Relaxed structures: Fm-3m HoS(100) on P4/nmm LaCuOSe(102)

3 cells of HoS(100) on 1 of LaCuOSe(102), with [011] along [010]; the film is strained by +4.8% and +2.9% in the plane and −0.9% along its normal. The learned potential PET-MAD placed the film on the substrate, for up to three pairs of terminations. DFT then relaxed up to 6 Å on each side of the interface, with the rest of the substrate held and the rest of the film rigid, and the same atoms of each slab alone.

The interface (14 Cu, 15 Ho, 14 La, 14 O, 15 S and 14 Se atoms), relaxed in r2SCAN+rVV10:
86
Lattice="4.0426 0 0 0 11.9122 0 0 0 46.08" pbc="T T F"
O 0 1.399 6.76
Se 4.042 9.895 7.119
Cu 0.002 7.51 7.278
La 4.041 3.62 7.437
La 2.017 0.488 7.509
Se 2.021 6.237 7.516
O 2.021 2.746 8.204
Cu 2.023 8.868 8.204
Cu 0.005 10.063 9.583
O 4.042 4.103 9.687
Se 0.002 0.611 10.143
La 4.042 6.408 10.31
La 2.019 3.207 10.557
Se 2.024 8.999 10.668
O 2.022 5.494 11.141
Cu 2.024 11.438 11.121
Cu 0 0.937 12.618
O 0 6.893 12.618
Se 0 3.389 13.104
La 0 9.172 13.264
La 2.021 5.986 13.457
Se 2.021 11.77 13.616
Cu 2.021 2.309 14.102
O 2.021 8.265 14.102
Cu 0 3.681 15.587
O 0 9.637 15.587
Se 0 6.133 16.073
La 0 0.004 16.233
La 2.021 8.729 16.425
Se 2.021 2.601 16.585
Cu 2.021 5.053 17.071
O 2.021 11.009 17.071
O 0 0.469 18.556
Cu 0 6.425 18.556
Se 0 8.876 19.042
La 0 2.748 19.201
La 2.021 11.473 19.394
Se 2.021 5.345 19.554
O 2.021 1.84 20.04
Cu 2.021 7.797 20.04
O 0.011 3.235 21.514
Cu 0.029 9.145 21.541
Se 0.015 11.613 21.985
La 0.022 5.515 22.14
La 2.033 2.304 22.357
Se 2.051 8.072 22.569
Cu 2.036 10.518 22.917
O 2.043 4.611 22.987
O 0.04 6.006 24.516
Cu 0.064 11.894 24.46
Se 0.008 2.424 25.001
La 2.054 5.014 25.265
La 0.064 8.231 25.264
Se 2.088 10.765 25.421
Cu 2.03 1.321 25.802
O 2.091 7.267 26.143
S 0.137 4.961 28.049
S 0.119 9.002 28.233
S 0.149 1.012 28.291
Ho 2.134 7.045 28.348
Ho 2.165 11.111 28.28
Ho 2.189 2.844 28.402
Ho 0.145 5.064 30.915
Ho 0.149 1.036 30.98
S 2.165 3.003 31.005
S 2.164 6.947 31.018
Ho 0.139 8.807 30.98
S 2.166 10.918 30.977
S 0.145 0.996 33.68
Ho 2.166 2.981 33.68
S 0.145 4.967 33.68
Ho 2.166 6.952 33.68
S 0.145 8.937 33.68
Ho 2.166 10.923 33.68
Ho 0.148 0.998 36.441
S 2.168 2.984 36.389
Ho 0.148 4.968 36.441
S 2.168 6.955 36.389
Ho 0.148 8.939 36.441
S 2.168 10.926 36.389
Ho 2.167 2.983 39.001
Ho 2.167 6.953 39.001
Ho 2.167 10.924 39.001
S 0.146 0.999 39.273
S 0.146 4.97 39.273
S 0.146 8.941 39.273

The strained slab of Fm-3m HoS(100) alone (15 Ho and 15 S atoms), relaxed in r2SCAN+rVV10:
30
Lattice="4.0426 0 0 0 11.9122 0 0 0 25.6" pbc="T T F"
S 0.34 1.001 7.241
S 0.34 4.972 7.241
S 0.34 8.943 7.241
Ho 2.361 2.987 7.586
Ho 2.361 6.957 7.586
Ho 2.361 10.928 7.586
Ho 0.341 1.001 10.054
Ho 0.341 4.972 10.054
Ho 0.341 8.943 10.054
S 2.362 2.986 10.153
S 2.362 6.957 10.153
S 2.362 10.928 10.153
S 0.341 1.001 12.798
Ho 2.362 2.986 12.798
S 0.341 4.972 12.798
Ho 2.362 6.957 12.798
S 0.341 8.943 12.798
Ho 2.362 10.928 12.798
S 2.364 2.989 15.507
S 2.364 6.96 15.507
S 2.364 10.931 15.507
Ho 0.345 1.003 15.558
Ho 0.345 4.973 15.558
Ho 0.345 8.944 15.558
Ho 2.363 2.988 18.119
Ho 2.363 6.958 18.119
Ho 2.363 10.929 18.119
S 0.342 1.004 18.391
S 0.342 4.975 18.391
S 0.342 8.946 18.391
